Relaxed structures from a DFT study of Li on C's site in SiC (P63mc)

They can include metastable forms and reference structures, such as a clean host or a free molecule. Learned potentials proposed many of the starting structures, and made any amorphous part.

A periodic cell (C47LiSi48, charge +1), relaxed in r2SCAN:
96
Lattice="0 0 10.0772 9.2335 5.3309 0 0 10.6619 0" pbc="T T T"
Si 0.014 0.021 0.027
Si 6.15 5.327 0.007
Si 1.55 8.002 0.002
Si 7.72 7.997 0.026
Si 6.166 10.668 0.001
C 1.642 2.726 1.791
C 0.028 0.049 1.945
C 0.008 5.346 1.873
C 6.168 5.337 1.886
C 3.109 5.359 1.854
C 1.553 8.011 1.888
C 4.642 8.005 1.88
C 7.752 7.996 1.943
C 3.095 10.661 1.874
C 6.175 10.666 1.887
C 4.655 13.34 1.854
C 7.714 13.343 1.881
Si 0.176 1.88 2.548
Si 4.626 4.448 2.5
Si 1.573 4.488 2.457
Si 7.702 4.457 2.515
Si 0.01 7.119 2.511
Si 3.095 7.126 2.504
Si 6.173 7.106 2.514
Si 1.551 9.788 2.521
Si 4.631 9.776 2.511
Si 7.713 9.777 2.52
Si 3.132 12.446 2.456
Si 6.178 12.444 2.504
C 1.544 4.488 4.35
C 3.116 12.421 4.349
C 4.595 4.43 4.396
C 3.051 7.124 4.4
C 6.069 7.073 4.4
C 7.701 9.721 4.415
C 1.496 9.804 4.416
C 4.598 9.765 4.409
C 6.152 12.405 4.4
C 9.216 12.428 4.408
C 7.622 15.044 4.401
Si 1.551 2.675 4.751
Si 0 5.315 5.024
Si 3.07 5.343 5.015
Si 6.118 5.308 5.034
Si 1.509 7.995 5.04
Si 4.571 7.999 5.039
Si 6.139 10.637 5.039
Si 3.062 10.669 5.024
Si 4.62 13.314 5.015
Si 7.672 13.284 5.038
Si 7.518 7.959 5.073
Si 9.112 15.858 5.074
Li 9.186 7.08 6.228
C 1.504 2.646 6.826
C 3.064 5.334 6.896
C 6.131 5.315 6.922
C 1.528 8.002 6.925
C 4.607 7.992 6.926
C 6.154 10.649 6.924
C 3.085 10.652 6.912
C 9.23 10.674 6.912
C 4.61 13.313 6.896
C 7.685 13.32 6.926
C 7.665 7.987 6.969
C 9.211 15.969 6.97
Si 3.071 3.55 7.484
Si 1.537 6.225 7.548
Si 4.621 11.545 7.547
Si 4.601 6.215 7.551
Si 7.627 6.179 7.63
Si 3.074 8.878 7.556
Si 6.137 8.885 7.581
Si 9.228 8.937 7.575
Si 1.581 11.519 7.575
Si 7.687 11.549 7.556
Si 6.143 14.202 7.551
Si 9.224 14.196 7.582
C 1.554 0.896 9.448
C 0.015 3.563 9.447
C 3.095 3.564 9.381
C 1.545 6.228 9.44
C 4.628 6.226 9.439
C 3.087 8.888 9.445
C 4.627 11.55 9.44
C 7.702 11.556 9.445
C 6.167 14.22 9.439
C 7.696 6.219 9.491
C 0.009 8.896 9.475
C 6.171 8.886 9.474
Si 1.576 2.687 10.024
Si 4.628 2.671 10.044
Si 3.089 5.338 10.043
Si 0.006 5.346 10.069
Si 4.625 7.999 10.075
Si 3.094 10.659 10.07
Si 7.7 13.332 10.076

A periodic cell (C47LiSi48, charge +1, atomic moments summing to 0.9 μB), relaxed in r2SCAN:
96
Lattice="0 0 10.0772 9.2335 5.3309 0 0 10.6619 0" pbc="T T T"
Si 6.148 5.324 0.004
Si 7.71 7.995 0.023
Si 0.008 10.662 0.012
C 1.586 2.691 1.852
C 0.005 5.342 1.873
C 3.097 5.341 1.86
C 6.163 5.334 1.887
C 1.552 7.994 1.875
C 4.634 7.998 1.883
C 7.736 7.995 1.941
C 0.02 10.671 1.917
C 3.091 10.659 1.873
C 6.164 10.667 1.877
C 4.634 13.335 1.864
C 7.703 13.33 1.878
Si 0.092 1.799 2.54
Si 4.621 4.444 2.505
Si 1.556 4.472 2.476
Si 0.008 7.115 2.508
Si 3.092 7.111 2.506
Si 6.169 7.107 2.515
Si 1.56 9.761 2.506
Si 4.628 9.775 2.509
Si 7.702 9.793 2.51
Si 3.107 12.437 2.48
Si 6.162 12.442 2.506
Si 7.696 15.102 2.506
C 3.063 1.77 4.371
C 4.616 4.447 4.4
C 1.538 4.488 4.365
C 3.09 7.105 4.401
C 6.158 7.109 4.406
C 1.574 9.725 4.393
C 4.613 9.775 4.405
C 7.67 9.847 4.395
C 6.132 12.443 4.401
C 9.23 12.446 4.404
C 7.664 15.072 4.395
Si 1.521 2.709 4.871
Si 4.602 2.675 5.02
Si 3.088 5.338 5.021
Si 6.157 5.331 5.033
Si 1.548 7.968 5.033
Si 4.611 8.004 5.035
Si 0.007 10.492 5.016
Si 3.074 10.66 5.024
Si 6.125 10.687 5.038
Si 9.231 10.678 5.024
Si 7.679 13.306 5.031
Si 7.578 8.128 5.054
Li 9.179 7.078 6.167
C 1.501 2.644 6.854
C 3.065 5.325 6.905
C 6.137 5.319 6.92
C 1.537 7.994 6.919
C 4.614 7.99 6.922
C 3.085 10.651 6.912
C 6.151 10.657 6.924
C 9.229 10.673 6.913
C 4.602 13.317 6.903
C 7.684 13.323 6.918
C 9.223 15.969 6.945
C 7.672 7.998 6.963
Si 3.067 3.547 7.51
Si 1.538 6.222 7.55
Si 6.143 14.204 7.548
Si 4.604 6.213 7.55
Si 7.637 6.182 7.612
Si 3.078 8.874 7.552
Si 6.137 8.888 7.576
Si 9.226 8.934 7.584
Si 1.576 11.515 7.578
Si 4.617 11.547 7.551
Si 7.686 11.553 7.553
Si 9.227 14.194 7.563
C 3.077 3.552 9.409
C 1.542 6.219 9.439
C 4.622 6.22 9.441
C 3.083 8.883 9.443
C 4.62 11.549 9.44
C 7.697 11.55 9.442
C 6.159 14.216 9.44
C 0.007 3.558 9.459
C 7.696 6.216 9.481
C 0.004 8.883 9.458
C 6.165 8.882 9.471
C 1.546 11.55 9.454
Si 1.553 2.67 10.054
Si 0.002 5.343 10.07
Si 3.081 5.331 10.051
Si 1.545 7.993 10.069
Si 4.62 7.994 10.075
Si 3.089 10.655 10.069
Si 6.158 10.665 10.072
Si 4.618 13.327 10.053
Si 7.695 13.325 10.07

A periodic cell (C47LiSi48, charge +3), relaxed in r2SCAN:
96
Lattice="0 0 10.0772 9.2335 5.3309 0 0 10.6619 0" pbc="T T T"
C 1.544 2.668 1.908
C 4.618 2.667 1.874
C 0 5.336 1.88
C 3.08 5.332 1.874
C 6.151 5.328 1.881
C 1.537 7.994 1.872
C 4.615 7.998 1.874
C 7.688 7.999 1.907
C -0.001 10.654 1.907
C 3.082 10.659 1.879
C 6.153 10.661 1.872
C 7.695 13.325 1.874
Si 9.231 7.107 2.391
Si 4.611 4.439 2.504
Si 1.541 4.465 2.491
Si 3.076 7.109 2.495
Si 6.133 7.098 2.492
Si 1.556 9.758 2.49
Si 4.62 9.77 2.504
Si 7.69 9.796 2.49
Si 3.098 12.429 2.49
Si 6.155 12.437 2.495
Si 9.232 12.444 2.504
Si 7.675 15.089 2.492
C 4.616 4.442 4.402
C 7.669 4.428 4.388
C 1.538 4.471 4.386
C 0 7.11 4.402
C 3.077 7.113 4.394
C 6.132 7.092 4.388
C 1.567 9.762 4.386
C 4.619 9.772 4.402
C 7.699 9.803 4.386
C 3.102 12.422 4.386
C 6.157 12.434 4.393
Si 1.754 2.789 5.045
Si 0.001 5.348 5.039
Si 3.101 5.35 5.036
Si 6.143 5.323 5.041
Si 1.542 7.968 5.038
Si 4.588 8.007 5.035
Si 7.49 8.116 5.037
Si 0.002 10.421 5.039
Si 3.093 10.653 5.039
Si 6.133 10.68 5.037
Si 4.643 13.337 5.036
Si 7.689 13.296 5.035
Li 9.23 7.109 6.135
C 0.001 0.01 6.911
C 1.532 2.661 6.912
C 3.072 5.332 6.916
C 6.138 5.321 6.918
C 0.001 5.351 6.917
C 1.542 8.003 6.917
C 4.62 7.991 6.915
C 7.702 7.992 6.911
C 3.096 10.652 6.917
C 6.163 10.661 6.916
C 4.614 13.321 6.916
C 7.691 13.332 6.915
Si 0.001 3.624 7.593
Si 3.103 3.568 7.561
Si 1.543 6.23 7.558
Si 4.608 6.219 7.558
Si 7.636 6.185 7.594
Si 0 8.86 7.558
Si 3.085 8.877 7.557
Si 6.135 8.896 7.558
Si 1.599 11.516 7.592
Si 4.628 11.548 7.558
Si 7.692 11.56 7.557
Si 6.151 14.208 7.558
C 3.073 3.551 9.449
C 6.155 3.554 9.444
C 1.54 6.222 9.443
C 4.617 6.218 9.444
C 0 8.892 9.447
C 3.081 8.885 9.442
C 6.162 8.882 9.447
C 4.62 11.55 9.443
C 7.697 11.553 9.443
C 0.001 3.558 9.461
C 7.692 6.218 9.461
C 1.544 11.549 9.461
Si 1.54 2.666 10.064
Si 0 5.349 10.072
Si 3.076 5.337 10.066
Si 6.141 5.322 10.073
Si 1.545 7.996 10.064
Si 4.613 7.992 10.065
Si 7.693 7.997 10.063
Si 0 10.66 10.064
Si 3.094 10.653 10.072
Si 6.158 10.667 10.064
Si 4.621 13.323 10.066
Si 7.689 13.326 10.065

A periodic cell (C47LiSi48, charge -2, atomic moments summing to 0.4 μB), relaxed in r2SCAN:
96
Lattice="0 0 10.0772 9.2335 5.3309 0 0 10.6619 0" pbc="T T T"
Si 0.016 0.009 0.011
Si 0.009 5.332 0.008
Si 6.169 5.339 0.001
Si 1.549 7.993 0.011
Si 4.619 8.01 0.003
Si 7.71 8.006 0.01
Si 3.083 10.669 0.008
Si 6.157 10.672 0.011
Si 7.707 13.322 0.002
C 1.654 2.732 1.782
C 0.022 0.017 1.893
C 0.009 5.336 1.888
C 3.101 5.35 1.88
C 6.17 5.339 1.893
C 1.555 7.998 1.896
C 4.616 8.018 1.889
C 7.72 8.008 1.892
C 3.087 10.667 1.887
C 6.165 10.675 1.895
C 4.645 13.338 1.88
C 7.713 13.316 1.889
Si 0.18 1.882 2.463
Si 4.626 4.448 2.523
Si 1.561 4.456 2.525
Si 0.018 7.104 2.532
Si 3.089 7.111 2.535
Si 6.144 7.139 2.507
Si 1.549 9.777 2.547
Si 4.622 9.792 2.532
Si 7.702 9.781 2.547
Si 6.163 12.447 2.535
Si 3.101 12.451 2.525
Si 7.715 15.079 2.507
Li 7.952 6.367 3.83
C 3.033 1.765 4.384
C 1.506 4.408 4.385
C 4.613 4.441 4.414
C 7.727 4.463 4.418
C 0.007 7.115 4.423
C 3.096 7.082 4.424
C 6.191 7.126 4.418
C 1.586 9.709 4.428
C 4.626 9.776 4.423
C 7.661 9.845 4.427
C 6.143 12.468 4.424
Si 1.081 2.404 4.913
Si 4.557 2.659 5.022
Si 0.011 5.321 5.026
Si 3.042 5.282 5.023
Si 1.558 7.973 5.044
Si 4.643 7.995 5.039
Si 3.076 10.677 5.025
Si 6.145 10.69 5.044
Si 7.706 13.35 5.038
Si 6.151 5.328 5.059
Si 7.842 8.115 5.17
Si 0.175 10.728 5.17
C 1.501 2.643 6.934
C 4.607 2.665 6.913
C 0.001 5.328 6.925
C 3.073 5.324 6.913
C 6.159 5.332 6.935
C 1.539 7.984 6.936
C 4.613 7.998 6.933
C 3.076 10.664 6.925
C 6.145 10.668 6.936
C 7.694 13.323 6.933
C 7.66 8.027 7.031
C 0.01 10.616 7.031
Si 3.049 3.537 7.511
Si 1.538 0.897 7.571
Si 0.007 3.548 7.57
Si 1.541 6.208 7.553
Si 4.612 6.217 7.551
Si 7.708 6.227 7.561
Si 0.004 8.865 7.59
Si 3.072 8.888 7.553
Si 6.141 8.898 7.59
Si 7.694 11.543 7.553
Si 4.608 11.558 7.553
Si 6.151 14.212 7.551
C 3.116 3.576 9.411
C 0.016 3.568 9.465
C 1.551 6.22 9.454
C 4.63 6.232 9.452
C 7.705 6.225 9.465
C 0.012 8.87 9.479
C 3.081 8.891 9.452
C 6.149 8.903 9.478
C 7.702 11.55 9.452
C 1.559 11.557 9.465
C 4.623 11.56 9.454
C 6.173 14.22 9.451
Si 1.582 2.69 10.028
Si 4.626 2.679 10.071
Si 3.094 5.332 10.071

A periodic cell (C47LiSi48, atomic moments summing to 0.5 μB), relaxed in r2SCAN:
96
Lattice="0 0 10.0772 9.2335 5.3309 0 0 10.6619 0" pbc="T T T"
Si 0.019 0.011 0.016
Si 0.009 5.337 0
Si 6.164 5.336 0.007
Si 1.551 7.994 0.016
Si 4.619 8.004 0.007
Si 7.714 8.007 0.016
Si 3.086 10.666 0
Si 6.159 10.674 0.014
Si 7.702 13.324 0.007
C 1.68 2.747 1.763
C 0.036 0.036 1.916
C 0.014 5.341 1.885
C 6.179 5.345 1.904
C 3.108 5.353 1.874
C 1.56 8.005 1.902
C 4.628 8.017 1.897
C 7.745 8.009 1.917
C 3.093 10.669 1.884
C 6.173 10.675 1.9
C 4.651 13.343 1.873
C 7.717 13.327 1.896
Si 0.215 1.9 2.427
Si 4.63 4.45 2.517
Si 1.568 4.47 2.498
Si 0.022 7.11 2.528
Si 3.094 7.115 2.527
Si 6.158 7.14 2.504
Si 1.56 9.782 2.54
Si 4.63 9.793 2.528
Si 7.712 9.788 2.539
Si 6.17 12.45 2.527
Si 3.116 12.451 2.498
Si 7.724 15.091 2.504
Li 8.022 6.406 3.848
C 3.015 1.762 4.38
C 1.494 4.397 4.38
C 4.612 4.44 4.41
C 7.728 4.478 4.432
C 0.002 7.117 4.421
C 3.091 7.082 4.419
C 6.202 7.121 4.433
C 1.584 9.727 4.428
C 4.625 9.771 4.421
C 7.676 9.835 4.428
C 6.139 12.464 4.419
Si 1.235 2.491 4.854
Si 4.564 2.659 5.024
Si 0.007 5.335 5.036
Si 3.046 5.288 5.024
Si 3.085 10.666 5.035
Si 7.699 13.34 5.05
Si 6.138 5.321 5.071
Si 1.554 7.968 5.053
Si 4.628 7.995 5.051
Si 6.137 10.69 5.053
Si 7.675 8.133 5.2
Si 0.112 10.583 5.201
C 1.472 2.627 6.848
C 4.603 2.657 6.906
C 3.065 5.321 6.906
C 6.153 5.329 6.944
C 1.535 7.986 6.94
C 4.61 7.992 6.937
C 3.072 10.659 6.926
C 6.144 10.663 6.939
C 9.23 10.658 6.927
C 7.688 13.323 6.937
C 7.653 8.016 7.039
C 9.231 15.947 7.039
Si 3.043 3.533 7.482
Si 1.538 0.89 7.566
Si 6.143 3.546 7.559
Si 0 3.551 7.566
Si 1.538 6.209 7.559
Si 4.604 6.211 7.559
Si 7.691 6.216 7.595
Si 3.072 8.883 7.563
Si 6.124 8.899 7.606
Si 7.689 11.545 7.561
Si 4.607 11.552 7.559
Si 9.23 14.181 7.606
C 3.104 3.569 9.378
C 1.556 0.898 9.455
C 0.016 3.565 9.456
C 1.549 6.222 9.454
C 4.628 6.228 9.455
C 7.705 6.225 9.483
C 0.011 8.875 9.491
C 3.083 8.889 9.457
C 6.154 8.899 9.491
C 4.624 11.557 9.454
C 7.701 11.552 9.456
C 6.169 14.221 9.455
Si 1.583 2.692 10.008
Si 4.621 2.675 10.057
Si 3.089 5.33 10.057

A periodic cell (C47LiSi48, charge +2, atomic moments summing to 0.5 μB), relaxed in r2SCAN:
96
Lattice="0 0 10.0772 9.2335 5.3309 0 0 10.6619 0" pbc="T T T"
Si 0.007 0.009 0.008
Si 6.144 5.324 0.001
Si 7.705 7.997 0.007
C 0.013 0.021 1.924
C 1.588 2.694 1.852
C 0.004 5.341 1.876
C 3.093 5.344 1.864
C 6.158 5.332 1.883
C 1.546 8.002 1.88
C 4.628 8.001 1.877
C 7.719 7.998 1.922
C 3.088 10.661 1.876
C 6.164 10.665 1.879
C 4.635 13.334 1.864
C 7.704 13.335 1.877
Si 0.074 1.822 2.477
Si 4.617 4.443 2.501
Si 7.69 4.443 2.5
Si 1.555 4.474 2.476
Si 0.004 7.117 2.506
Si 3.086 7.117 2.499
Si 6.154 7.104 2.499
Si 1.553 9.773 2.503
Si 4.626 9.773 2.506
Si 7.7 9.787 2.502
Si 3.111 12.438 2.475
Si 6.165 12.441 2.499
C 4.607 4.437 4.399
C 1.538 4.477 4.37
C 3.068 7.117 4.396
C 6.109 7.084 4.392
C 1.541 9.778 4.397
C 4.611 9.768 4.404
C 7.7 9.772 4.397
C 3.104 12.421 4.369
C 6.154 12.423 4.396
C 9.226 12.437 4.404
C 7.65 15.073 4.393
Si 1.641 2.726 4.92
Si 0.001 5.336 5.032
Si 3.085 5.344 5.024
Si 6.134 5.317 5.037
Si 1.529 7.979 5.038
Si 4.583 8.003 5.037
Si 3.082 10.659 5.032
Si 6.135 10.663 5.038
Si 4.63 13.327 5.024
Si 7.682 13.293 5.037
Si 7.494 8.064 5.062
Si 9.191 15.783 5.065
Li 9.201 7.087 6.179
C 1.519 2.654 6.863
C 3.068 5.332 6.905
C 6.136 5.319 6.92
C 1.536 8.002 6.92
C 4.615 7.992 6.92
C 7.685 7.991 6.942
C 3.091 10.651 6.914
C 6.159 10.656 6.919
C 9.231 10.678 6.915
C 4.612 13.317 6.905
C 7.69 13.327 6.92
C 9.225 15.984 6.945
Si 3.086 3.558 7.52
Si 0 3.614 7.585
Si 1.542 6.227 7.553
Si 4.604 6.217 7.554
Si 7.632 6.182 7.614
Si 3.08 8.877 7.556
Si 6.136 8.892 7.57
Si 1.591 11.519 7.585
Si 4.625 11.547 7.553
Si 7.689 11.555 7.557
Si 6.148 14.205 7.554
Si 9.23 14.192 7.572
C 3.082 3.556 9.413
C 6.16 3.556 9.441
C 1.542 6.225 9.441
C 4.621 6.222 9.441
C 3.084 8.886 9.444
C 4.623 11.55 9.441
C 7.699 11.555 9.444
C 0.008 3.56 9.455
C 7.694 6.218 9.477
C 0.004 8.893 9.461
C 6.166 8.883 9.46
C 1.548 11.554 9.456
Si 1.556 2.676 10.048
Si 0.003 5.347 10.07
Si 3.081 5.336 10.053
Si 1.547 7.999 10.071
Si 4.619 7.995 10.069
Si 3.093 10.656 10.07
Si 6.161 10.667 10.07
Si 4.622 13.328 10.053
Si 7.694 13.33 10.07

A periodic cell (C47LiSi48, atomic moments summing to 0.5 μB), relaxed in r2SCAN:
96
Lattice="0 0 10.0772 9.2335 5.3309 0 0 10.6619 0" pbc="T T T"
Si 3.043 5.323 -0.001
Si 6.12 10.654 0
Li 1.275 0.762 1.369
C 1.512 2.659 1.906
C 4.611 2.674 1.883
C 3.075 5.317 1.884
C 6.156 5.366 1.851
C 1.536 7.949 1.886
C 4.585 8.003 1.884
C 7.639 8.042 1.886
C 3.052 10.655 1.905
C 6.131 10.687 1.884
C 9.215 10.653 1.883
C 7.712 13.334 1.851
Si 7.882 4.566 2.259
Si 1.524 4.441 2.522
Si 4.637 4.45 2.506
Si 3.071 7.086 2.515
Si 6.129 7.123 2.504
Si 4.602 9.778 2.524
Si 7.662 9.8 2.517
Si 9.218 12.429 2.505
Si 6.162 12.472 2.507
Si 3.093 1.795 2.559
Si 9.125 7.194 2.66
Si 1.552 9.66 2.652
C 7.737 4.48 4.298
C 3.062 1.782 4.438
C 1.531 4.446 4.416
C 4.615 4.444 4.396
C 3.07 7.103 4.408
C 6.142 7.125 4.399
C 4.603 9.784 4.418
C 7.675 9.79 4.41
C 9.23 12.439 4.399
C 6.144 12.456 4.397
C 9.213 7.158 4.506
C 1.558 9.752 4.5
Si 4.613 2.677 5.038
Si 3.076 5.329 5.031
Si 6.173 5.335 4.975
Si 9.225 5.342 5.03
Si 4.603 8 5.032
Si 6.141 10.68 5.032
Si 9.219 10.668 5.032
Si 7.695 13.36 4.974
Si 1.529 2.684 5.076
Si 1.537 7.972 5.059
Si 7.66 8.028 5.061
Si 3.076 10.664 5.074
C 4.594 2.665 6.925
C 3.055 5.32 6.919
C 6.135 5.325 6.877
C 9.197 5.322 6.92
C 1.523 7.974 6.927
C 4.59 7.997 6.919
C 7.655 8.013 6.928
C 6.123 10.666 6.92
C 9.21 10.658 6.919
C 7.668 13.33 6.877
C 1.515 2.657 6.963
C 3.046 10.665 6.961
Si 6.139 3.557 7.532
Si 4.594 6.213 7.533
Si 7.65 6.227 7.518
Si 7.667 11.552 7.533
Si 9.207 14.192 7.517
Si 1.482 0.868 7.587
Si 3.058 3.549 7.563
Si 1.516 6.206 7.559
Si 3.051 8.875 7.556
Si 6.121 8.89 7.56
Si 9.199 8.886 7.558
Si 4.591 11.554 7.562
C 6.126 3.55 9.435
C 4.564 6.214 9.43
C 7.591 6.243 9.382
C 3.044 8.866 9.45
C 7.651 11.526 9.429
C 9.192 14.13 9.38
C 1.439 0.839 9.516
C 3.045 3.542 9.457
C 1.506 6.202 9.452
C 6.114 8.883 9.453
C 9.192 8.884 9.451
C 4.58 11.547 9.456
Si 1.489 2.683 10.063
Si 4.589 2.662 10.075
Si 8.945 5.174 10.062
Si 6.096 5.339 10.052
Si 1.502 7.981 10.07
Si 4.583 7.985 10.073
Si 7.654 7.991 10.072
Si 3.059 10.626 10.064
Si 9.195 10.658 10.073
Si 7.659 13.29 10.052

A periodic cell (C91LiSi92, charge -1), relaxed in r2SCAN:
184
Lattice="1.5389 7.9964 10.0772 10.7724 7.9964 0 -9.2335 10.6619 0" pbc="T T T"
Si -1.562 2.665 0
Si 1.561 2.665 0
Si -3.081 5.324 0.006
Si -0.001 5.308 0.003
Si 3.077 5.321 0.006
Si -4.608 8.001 0.006
Si -1.535 7.986 0.007
Si 1.534 7.986 0.006
Si 4.604 7.994 0.003
Si -6.143 10.674 0.002
Si -3.064 10.668 0.005
Si 0.007 10.666 0.003
Si 3.075 10.666 0.003
Si 6.146 10.667 0
Si -1.532 13.338 0.002
Si 1.541 13.346 0.004
Si 4.616 13.34 0.004
Li 1.54 17.269 1.401
C 1.538 2.563 1.861
C -0.002 5.286 1.884
C 3.06 5.294 1.893
C -4.601 7.987 1.893
C -1.535 7.978 1.892
C 1.521 7.978 1.89
C 4.57 7.982 1.889
C 7.579 8.006 1.885
C 9.232 10.562 1.86
C -6.037 10.67 1.889
C -3.034 10.661 1.89
C 0.012 10.662 1.889
C 3.068 10.663 1.888
C 6.127 10.665 1.886
C -4.592 13.329 1.885
C -1.524 13.344 1.889
C 1.542 13.345 1.893
C 4.611 13.346 1.89
C 7.707 13.291 1.891
C -3.085 15.989 1.889
C 0.007 16.057 1.91
C 3.073 16.055 1.911
Si 1.538 19.846 2.297
Si -1.516 4.344 2.505
Si 1.513 4.342 2.505
Si -3.069 7.076 2.518
Si -0.006 7.067 2.519
Si 3.048 7.079 2.519
Si 6.104 7.101 2.52
Si -4.56 9.767 2.525
Si -1.518 9.763 2.519
Si 1.538 9.761 2.518
Si 4.6 9.764 2.515
Si 7.672 9.771 2.502
Si -6.135 12.435 2.505
Si -3.06 12.443 2.52
Si 0.005 12.444 2.52
Si 3.079 12.445 2.518
Si 6.149 12.436 2.514
Si -4.619 15.094 2.519
Si -1.53 15.13 2.525
Si 4.612 15.129 2.526
Si 1.54 15.113 2.559
Si -0.124 17.93 2.659
Si 3.204 17.927 2.659
C 1.53 4.401 4.406
C -0.006 7.081 4.41
C 3.065 7.087 4.412
C -4.596 9.762 4.422
C -1.531 9.762 4.411
C 1.538 9.763 4.408
C 4.609 9.763 4.408
C 7.684 9.752 4.408
C -6.143 12.417 4.411
C -3.073 12.433 4.416
C 0.003 12.441 4.41
C 3.077 12.441 4.408
C 6.152 12.427 4.409
C 9.239 12.396 4.405
C -4.62 15.095 4.417
C -1.543 15.097 4.418
C 1.539 15.108 4.439
C 4.621 15.095 4.418
C 7.693 15.08 4.408
C -3.093 17.758 4.415
C 1.541 20.34 4.368
C -0.045 17.745 4.52
C 3.127 17.744 4.521
Si -0.001 5.298 5.03
Si -1.544 7.977 5.023
Si 1.529 7.981 5.026
Si 4.606 7.982 5.027
Si 6.155 10.648 5.029
Si 9.263 10.601 4.995
Si -3.066 10.655 5.04
Si 0.003 10.661 5.027
Si 3.075 10.661 5.024
Si -4.62 13.318 5.037
Si -1.539 13.323 5.039
Si 1.54 13.325 5.047
Si 4.62 13.32 5.037
Si 7.704 13.298 5.026
Si -6.173 15.968 5.033
Si -3.084 15.986 5.041
Si 6.162 15.981 5.04
Si 3.051 21.264 4.997
Si -0.017 15.979 5.072
Si 3.096 15.977 5.072
Si 1.541 18.635 5.072
Si -1.566 18.652 5.076
Si 4.648 18.651 5.078
C 1.534 8.004 6.91
C -3.075 10.662 6.927
C -0.002 10.671 6.904
C 3.079 10.671 6.902
C 6.156 10.657 6.92
C -4.615 13.329 6.929
C -1.539 13.326 6.927
C 1.539 13.321 6.932
C 4.617 13.323 6.924
C 7.694 13.317 6.918
C 10.775 13.327 6.929
C -6.163 15.996 6.931
C -3.075 15.991 6.931
C 6.153 15.986 6.929
C 9.219 15.983 6.903
C -4.612 18.652 6.907
C 0.008 21.31 6.911
C 3.078 21.313 6.915
C 0.001 15.978 6.955
C 3.078 15.976 6.955
C 1.543 18.642 6.962
C -1.549 18.66 6.956
C 4.633 18.66 6.958
Si -0.024 8.893 7.514
Si 3.094 8.895 7.516
Si 7.703 11.539 7.545
Si 9.229 14.212 7.546
Si 1.542 22.205 7.547
Si 1.539 11.542 7.557
Si 4.62 11.548 7.553
Si -1.539 11.551 7.557
Si -3.076 14.216 7.562
Si 0 14.205 7.572
Si 3.079 14.203 7.571
Si 6.156 14.209 7.557
Si -7.698 16.901 7.566
Si -4.616 16.883 7.551
Si -1.537 16.879 7.571
Si 1.54 16.872 7.579
Si 4.616 16.877 7.569
Si 7.69 16.88 7.555
Si -3.082 19.548 7.565
Si 0.005 19.544 7.564
Si 3.081 19.546 7.566
Si 6.163 19.552 7.571
Si 4.61 22.212 7.551
C 3.141 8.928 9.37
C 1.538 11.535 9.448
C -1.555 11.56 9.444
C 4.632 11.558 9.441
C 9.221 14.227 9.444
C -4.602 16.894 9.449
C 7.676 16.886 9.449
C 10.705 16.923 9.368
C -1.528 22.216 9.444
C -3.077 14.224 9.457
C 0 14.204 9.463
C 3.076 14.204 9.462
C 6.151 14.215 9.454
C -1.531 16.883 9.463
C 1.539 16.879 9.469
C 4.608 16.882 9.46
C -3.065 19.552 9.456
C 0.01 19.556 9.459
C 3.081 19.561 9.461
C 6.15 19.559 9.46
C 1.545 22.231 9.453
C 4.615 22.233 9.455
C 3.078 24.946 9.481
Si 1.538 8.235 10.013
Si 7.69 13.329 10.076
Si 9.217 16.005 10.075
Si -3.067 21.33 10.075
Si 1.516 24.014 10.068
Si 4.641 24.016 10.069
